Relaxed structures: P-3m1 MgBr2(0001) on Immm CsS(010)

7 cells of MgBr2(0001) on 2 of CsS(010), with [1-540] along [10-1]; the film is strained by +1.5% and +1.4% in the plane and −0.4% along its normal. The learned potential PET-MAD placed the film on the substrate, for up to three pairs of terminations. DFT then relaxed up to 6 Å on each side of the interface, with the rest of the substrate held and the rest of the film rigid, and the same atoms of each slab alone.

The interface (42 Br, 20 Cs, 21 Mg and 20 S atoms), relaxed in r2SCAN+rVV10:
103
Lattice="5.1318 8.8855 0 -5.1318 8.8855 0 0 0 48" pbc="T T F"
S -2.558 4.446 6.692
S -2.558 13.331 6.692
Cs 0.009 2.439 7.622
Cs 0.008 6.444 7.629
Cs 0.009 11.324 7.622
Cs 0.008 15.329 7.629
S -2.561 4.436 8.812
S -2.561 13.322 8.812
S 0.001 8.881 10.204
S 0.001 17.767 10.204
Cs -2.56 6.81 11.316
Cs 2.572 6.81 11.316
Cs -2.564 10.961 11.312
Cs 2.568 10.961 11.312
S 0 0 12.321
S 0 8.886 12.321
S -2.566 4.443 13.881
S 2.566 4.443 13.881
Cs 0 2.35 14.934
Cs 0 6.535 14.934
Cs 0 11.236 14.934
Cs 0 15.421 14.934
S -2.566 4.443 15.987
S 2.566 4.443 15.987
S 0 0 17.547
S 0 8.886 17.547
Cs -2.564 6.811 18.544
Cs -2.566 10.964 18.544
Cs 2.565 6.808 18.552
Cs 2.568 10.967 18.553
S 0.001 0.002 19.662
S 0 8.891 19.662
S -2.54 4.467 21.032
S -2.567 13.307 21.031
Cs 0.022 2.42 22.265
Cs 0 6.481 22.262
Cs 0.009 11.308 22.263
Cs 0.016 15.363 22.257
S -2.556 4.43 23.139
S 2.581 4.479 23.137
Br -0.122 4.569 25.996
Br -3.064 7.11 26.002
Br 0.612 8.376 25.983
Br 4.274 9.644 25.974
Br -2.317 10.896 26.005
Br 1.296 12.167 26.066
Br -1.561 14.754 26.056
Mg -1.601 2.89 27.47
Mg 2.067 4.15 27.462
Mg -0.859 6.665 27.479
Mg 2.82 7.945 27.515
Mg -3.772 9.219 27.495
Mg -0.136 10.497 27.533
Mg 0.597 14.298 27.53
Br 0.599 2.449 28.949
Br -2.327 4.993 28.978
Br 1.33 6.264 28.97
Br -1.575 8.78 28.978
Br 2.091 10.053 28.972
Br -0.896 12.607 29.002
Br -0.107 16.441 28.995
Br -0.126 4.568 32.225
Br -3.058 7.106 32.225
Br 0.607 8.376 32.225
Br 4.273 9.645 32.225
Br -2.325 10.914 32.225
Br 1.34 12.184 32.225
Br -1.592 14.723 32.225
Mg -1.592 2.876 33.706
Mg 2.074 4.145 33.706
Mg -0.858 6.684 33.706
Mg 2.807 7.953 33.706
Mg -3.791 9.223 33.706
Mg -0.125 10.492 33.706
Mg 0.608 14.3 33.706
Br 0.608 2.453 35.185
Br -2.325 4.991 35.185
Br 1.341 6.261 35.185
Br -1.592 8.799 35.185
Br 2.074 10.069 35.185
Br -0.859 12.608 35.185
Br -0.125 16.416 35.185
Br -0.125 4.564 38.416
Br -3.057 7.103 38.416
Br 0.608 8.372 38.416
Br 4.274 9.642 38.416
Br -2.324 10.911 38.416
Br 1.341 12.181 38.416
Br -1.591 14.719 38.416
Mg -1.593 2.873 39.894
Mg 2.073 4.143 39.894
Mg -0.86 6.682 39.894
Mg 2.806 7.951 39.894
Mg -3.792 9.22 39.894
Mg -0.127 10.49 39.894
Mg 0.606 14.298 39.894
Br 0.608 2.449 41.376
Br -2.324 4.988 41.376
Br 1.341 6.257 41.376
Br -1.591 8.796 41.376
Br 2.074 10.065 41.376
Br -0.858 12.604 41.376
Br -0.125 16.412 41.376

The strained slab of P-3m1 MgBr2(0001) alone (42 Br and 21 Mg atoms), relaxed in r2SCAN+rVV10:
63
Lattice="5.1318 8.8855 0 -5.1318 8.8855 0 0 0 28.8" pbc="T T F"
Br -0.113 4.567 6.727
Br -3.046 7.106 6.726
Br 0.62 8.375 6.726
Br 4.285 9.645 6.727
Br -2.312 10.914 6.726
Br 1.353 12.184 6.726
Br -1.579 14.723 6.726
Mg -1.58 2.877 8.212
Mg 2.087 4.146 8.212
Mg -0.847 6.685 8.212
Mg 2.818 7.954 8.213
Mg -3.779 9.224 8.212
Mg -0.114 10.493 8.212
Mg 0.62 14.302 8.213
Br 0.621 2.452 9.689
Br -2.311 4.991 9.69
Br 1.354 6.259 9.689
Br -1.578 8.798 9.689
Br 2.087 10.068 9.69
Br -0.844 12.606 9.689
Br -0.112 16.415 9.689
Br -0.117 4.566 12.923
Br -3.049 7.105 12.923
Br 0.616 8.375 12.923
Br 4.282 9.644 12.923
Br -2.316 10.913 12.923
Br 1.349 12.183 12.923
Br -1.583 14.721 12.923
Mg -1.583 2.875 14.404
Mg 2.083 4.144 14.404
Mg -0.85 6.683 14.404
Mg 2.816 7.952 14.404
Mg -3.782 9.222 14.404
Mg -0.116 10.491 14.404
Mg 0.617 14.299 14.404
Br 0.617 2.451 15.883
Br -2.316 4.99 15.883
Br 1.35 6.26 15.883
Br -1.583 8.798 15.883
Br 2.083 10.068 15.883
Br -0.85 12.606 15.883
Br -0.117 16.415 15.883
Br -0.116 4.563 19.114
Br -3.048 7.102 19.114
Br 0.617 8.371 19.114
Br 4.283 9.641 19.114
Br -2.315 10.91 19.114
Br 1.35 12.179 19.114
Br -1.582 14.718 19.114
Mg -1.584 2.872 20.592
Mg 2.082 4.142 20.592
Mg -0.851 6.68 20.592
Mg 2.815 7.95 20.592
Mg -3.783 9.219 20.592
Mg -0.118 10.489 20.592
Mg 0.615 14.297 20.592
Br 0.617 2.448 22.074
Br -2.315 4.987 22.074
Br 1.35 6.256 22.074
Br -1.582 8.795 22.074
Br 2.083 10.064 22.074
Br -0.849 12.603 22.074
Br -0.116 16.411 22.074
